Relaxed surfaces of Al5Ti3N8 (R-3m)

Miller indices refer to the conventional cell with roughly a = 5.8 Å, c = 14.3 Å. A slab's termination, or an adsorbate's site, needn't be the most stable one. Unless it was free, the lattice is the bulk crystal's, which may come from another functional.

A (01-12) slab (10 Al, 16 N and 6 Ti atoms), relaxed in RPBE with the first 16 atoms held:
32
Lattice="5.8726 0 0 0 5.9452 0 0 0 21.0685" pbc="T T F"
N 1.507 1.538 6.056
N 4.366 1.538 6.056
N 1.492 4.573 6.129
N 4.38 4.573 6.129
Al 0 0.018 6.208
Al 2.936 0.095 6.217
Al 2.936 3.12 6.206
Ti 0 2.96 6.251
N 0 0.043 8.233
N 2.936 0.027 8.179
Ti 1.468 1.595 8.235
Ti 4.404 1.595 8.235
N 2.936 3.146 8.236
Al 1.468 4.567 8.235
Al 4.404 4.567 8.235
N 0 3.162 8.291
Al 0 0.168 10.319
Ti 2.936 0.201 10.281
Al 0 3.116 10.341
Al 2.936 3.128 10.32
N 1.43 4.58 10.297
N 4.443 4.58 10.297
N 1.428 1.697 10.358
N 4.445 1.697 10.358
Al 1.462 1.685 12.341
Al 4.411 1.685 12.341
Ti 1.503 4.681 12.325
Ti 4.37 4.681 12.325
N 0 0.245 12.372
N 2.936 3.117 12.38
N 0 3.095 12.474
N 2.936 0.287 12.58

A (01-12) slab (10 Al, 16 N and 6 Ti atoms), relaxed in RPBE with the first 16 atoms held:
32
Lattice="5.8726 0 0 0 5.9452 0 0 0 21.0685" pbc="T T F"
N 2.936 0.271 5.975
N 0 3.077 6.101
N 0 0.219 6.193
Al 1.46 1.668 6.227
Al 4.413 1.668 6.227
N 2.936 3.103 6.187
Ti 1.504 4.663 6.24
Ti 4.368 4.663 6.24
Al 0 0.144 8.245
Ti 2.936 0.144 8.245
N 1.437 1.665 8.199
N 4.436 1.665 8.199
Al 0 3.117 8.245
Al 2.936 3.117 8.245
N 1.437 4.569 8.291
N 4.436 4.569 8.291
N 0 0.01 10.32
Ti 1.496 1.554 10.3
Ti 4.377 1.554 10.3
N 0 3.148 10.312
N 2.936 3.141 10.316
Al 1.476 4.56 10.352
Al 4.397 4.56 10.352
N 2.936 5.933 10.388
Ti 0 2.944 12.312
Al 0 0.008 12.352
Al 2.936 0.076 12.358
Al 2.936 3.093 12.353
N 1.492 4.554 12.445
N 4.38 4.554 12.445
N 1.505 1.519 12.502
N 4.367 1.519 12.502

A (01-12) slab with CO added as an adsorbate (10 Al, 1 C, 16 N, 1 O and 6 Ti atoms), relaxed in RPBE with the first 16 atoms held:
34
Lattice="5.8726 0 0 0 5.9452 0 0 0 21.0685" pbc="T T F"
N 1.507 1.538 6.056
N 4.366 1.538 6.056
N 1.492 4.573 6.129
N 4.38 4.573 6.129
Al 0 0.018 6.208
Al 2.936 0.095 6.217
Al 2.936 3.12 6.206
Ti 0 2.96 6.251
N 0 0.043 8.233
N 2.936 0.027 8.179
Ti 1.468 1.595 8.235
Ti 4.404 1.595 8.235
N 2.936 3.146 8.236
Al 1.468 4.567 8.235
Al 4.404 4.567 8.235
N 0 3.162 8.291
Al 5.861 0.135 10.331
Ti 2.959 0.175 10.292
N 1.433 1.681 10.335
N 4.444 1.682 10.35
Al 2.955 3.144 10.332
N 1.44 4.578 10.3
N 4.44 4.576 10.288
Al 5.862 3.123 10.354
Al 1.465 1.673 12.321
Al 4.413 1.687 12.331
Ti 1.481 4.654 12.337
N 0.013 0.239 12.354
N 0.021 3.071 12.441
N 2.925 3.1 12.357
N 2.912 0.292 12.537
Ti 4.366 4.691 12.517
C 4.373 4.671 14.698
O 4.358 4.674 15.855

A (01-12) slab with CO added as an adsorbate (10 Al, 1 C, 16 N, 1 O and 6 Ti atoms), relaxed in RPBE with the first 16 atoms held:
34
Lattice="5.8726 0 0 0 5.9452 0 0 0 21.0685" pbc="T T F"
N 2.936 0.271 5.975
N 0 3.077 6.101
N 0 0.219 6.193
Al 1.46 1.668 6.227
Al 4.413 1.668 6.227
N 2.936 3.103 6.187
Ti 1.504 4.663 6.24
Ti 4.368 4.663 6.24
Al 0 0.144 8.245
Ti 2.936 0.144 8.245
N 1.437 1.665 8.199
N 4.436 1.665 8.199
Al 0 3.117 8.245
Al 2.936 3.117 8.245
N 1.437 4.569 8.291
N 4.436 4.569 8.291
N 0 0.035 10.311
Ti 1.459 1.591 10.332
Ti 4.414 1.591 10.332
N 2.936 3.146 10.308
N 0 3.158 10.301
N 2.936 0.016 10.355
Al 1.466 4.56 10.362
Al 4.406 4.559 10.362
Al 2.936 0.078 12.34
Al 2.936 3.12 12.341
Al 0 5.931 12.346
N 1.509 4.578 12.409
N 4.363 4.578 12.409
N 1.53 1.498 12.476
N 4.342 1.498 12.476
Ti 0 2.918 12.466
C 0.001 2.937 14.646
O 0.003 2.923 15.8

A (01-12) slab with CO added as an adsorbate (10 Al, 1 C, 16 N, 1 O and 6 Ti atoms), relaxed in RPBE with the first 16 atoms held:
34
Lattice="5.8726 0 0 0 5.9452 0 0 0 21.0685" pbc="T T F"
N 2.936 0.271 5.975
N 0 3.077 6.101
N 0 0.219 6.193
Al 1.46 1.668 6.227
Al 4.413 1.668 6.227
N 2.936 3.103 6.187
Ti 1.504 4.663 6.24
Ti 4.368 4.663 6.24
Al 0 0.144 8.245
Ti 2.936 0.144 8.245
N 1.437 1.665 8.199
N 4.436 1.665 8.199
Al 0 3.117 8.245
Al 2.936 3.117 8.245
N 1.437 4.569 8.291
N 4.436 4.569 8.291
N 0 0.019 10.306
Ti 1.502 1.567 10.308
Ti 4.371 1.567 10.308
N 0 3.147 10.305
N 2.936 3.14 10.321
Al 1.481 4.557 10.358
Al 4.392 4.557 10.358
N 2.937 5.939 10.381
Al 0.001 0.019 12.338
Al 2.936 0.077 12.344
Ti 0 2.956 12.304
N 1.483 4.564 12.431
N 4.39 4.565 12.431
N 1.491 1.507 12.492
N 4.384 1.506 12.492
Al 2.935 3.1 12.483
C 2.966 2.951 14.636
O 2.999 2.8 15.775
